Relaxed surfaces of La2CuAu2 (C2/m)

Miller indices refer to the conventional cell with roughly a = 11.1 Å, b = 4.4 Å, c = 11.5 Å, beta = 116.2°. A slab's termination, or an adsorbate's site, needn't be the most stable one. Unless it was free, the lattice is the bulk crystal's, which may come from another functional.

A (20-1) slab (12 Au, 6 Cu and 12 La atoms), relaxed in r2SCAN:
30
Lattice="4.2877 0 0 2.1438 10.3605 0 0 0 30.053" pbc="T T F"
Au 2.144 4.315 7.959
La 4.288 6.573 8.016
La 2.144 0.969 8.055
Au 2.144 8.972 8.562
Cu 4.288 3.154 8.662
Cu 2.144 6.8 10.091
Au 4.288 1.071 10.379
La 2.144 3.506 10.986
La 4.288 9.004 10.967
Au 4.288 5.833 11.121
Au 4.288 4.068 13.355
La 4.288 0.895 13.544
La 2.144 6.406 13.504
Au 4.288 8.822 14.09
Cu 2.144 3.035 14.34
Cu 4.288 6.67 15.712
Au 2.144 0.882 15.962
La 4.288 3.299 16.549
La 2.144 8.81 16.509
Au 2.144 5.637 16.698
Au 2.144 3.872 18.932
La 2.144 0.7 19.086
La 4.288 6.199 19.067
Au 2.144 8.634 19.674
Cu 4.288 2.905 19.962
Cu 2.144 6.551 21.391
Au 4.288 0.733 21.491
La 2.144 3.132 22.037
La 4.288 8.736 21.998
Au 4.288 5.39 22.094

A (001) slab (8 Au, 4 Cu and 8 La atoms), relaxed in r2SCAN:
20
Lattice="4.2877 0 0 2.1438 5.5652 0 0 0 34.0347" pbc="T T F"
La 4.288 1.452 7.807
Au 4.288 4.628 8.039
Cu 2.144 0.971 9.821
La 2.144 4.205 10.352
Au 4.288 1.858 10.905
Au 4.288 4.055 12.704
La 2.144 1.709 13.319
Cu 2.144 5.066 13.705
Au 4.288 1.208 15.768
La 4.288 4.355 15.87
La 2.144 1.82 18.164
Au 2.144 4.967 18.267
Cu 4.288 1.11 20.33
La 4.288 4.467 20.716
Au 2.144 2.121 21.331
Au 2.144 4.317 23.13
La 4.288 1.971 23.683
Cu 4.288 5.205 24.214
Au 2.144 1.548 25.996
La 2.144 4.724 26.227

A (11-3) slab (16 Au, 8 Cu and 16 La atoms), relaxed in r2SCAN:
40
Lattice="5.9638 0 0 2.3954 14.4744 0 0 0 25.6251" pbc="T T F"
Cu 5.956 3.8 8.039
La 1.349 1.211 8.279
Au 2.322 8.038 8.369
La 3.027 4.985 8.487
Au 3.93 12.506 8.482
La 5.186 9.322 8.581
Au 6.101 6.258 8.689
Au 4.245 2.005 8.929
Cu 2.399 10.48 9.109
La 6.87 13.302 9.051
Cu 4.319 6.799 10.472
La 5.852 4.023 10.974
Au 6.619 10.921 10.954
Au 6.067 0.735 11.088
La 1.575 7.874 11.286
La 3.667 12.171 11.521
Au 4.541 9.104 11.613
Au 2.836 4.851 11.651
La 3.03 1.59 11.852
Cu 6.795 13.272 12.068
Cu 2.904 9.588 13.557
La 4.273 6.796 13.773
Au 4.467 3.535 13.974
Au 5.158 13.756 14.012
La 6.032 10.689 14.104
La 5.729 0.512 14.339
Au 7.2 7.651 14.537
La 1.452 4.363 14.651
Au 3.08 11.94 14.671
Cu 2.985 1.587 15.153
Cu 7.3 12.38 16.516
La 2.829 9.558 16.574
Au 3.059 6.381 16.696
Au 1.203 2.128 16.936
La 4.513 13.539 17.045
La 4.276 3.401 17.138
Au 5.769 10.354 17.143
Au 4.982 0.348 17.256
La 5.955 7.175 17.346
Cu 1.347 4.586 17.586

A (31-3) slab (16 Au, 8 Cu and 16 La atoms), relaxed in r2SCAN:
40
Lattice="8.505 0 0 3.8412 11.2674 0 0 0 24.5649" pbc="T T F"
La 11.324 9.789 7.977
Au 9.742 4.454 8.121
Cu 5.055 7.252 8.212
La 8.002 7.223 8.292
Au 5.851 9.784 8.499
La 4.315 4.088 8.604
Au 6.328 1.462 8.728
Au 2.622 6.792 8.734
Cu 7.387 3.836 8.82
La 0.932 1.527 9.11
Au 6.378 5.66 10.331
Cu 10.131 8.579 10.314
La 8.098 10.914 10.347
Au 11.34 10.932 10.842
La 4.695 8.271 10.95
Au 3.034 2.549 11.129
La 9.647 5.229 11.168
Au 7.881 7.903 11.333
Cu 4.181 4.962 11.534
La 6.24 2.648 11.592
La 1.043 0.668 12.973
Cu 6.944 9.622 13.031
Au 3.244 6.681 13.232
Au 4.249 0.767 13.435
La 9.983 9.355 13.397
La 6.429 6.313 13.615
Au 8.289 3.651 13.723
La 3.027 3.669 14.218
Au 4.747 8.923 14.234
Cu 9.499 6.004 14.251
La 6.351 1.789 15.455
Cu 3.737 10.748 15.745
Au 0.955 1.854 15.836
Au 8.502 7.792 15.831
La 6.809 10.496 15.961
Au 5.274 4.8 16.066
La 3.122 7.361 16.273
Cu 6.069 7.331 16.353
Au 9.888 10.129 16.444
La 8.305 4.794 16.588
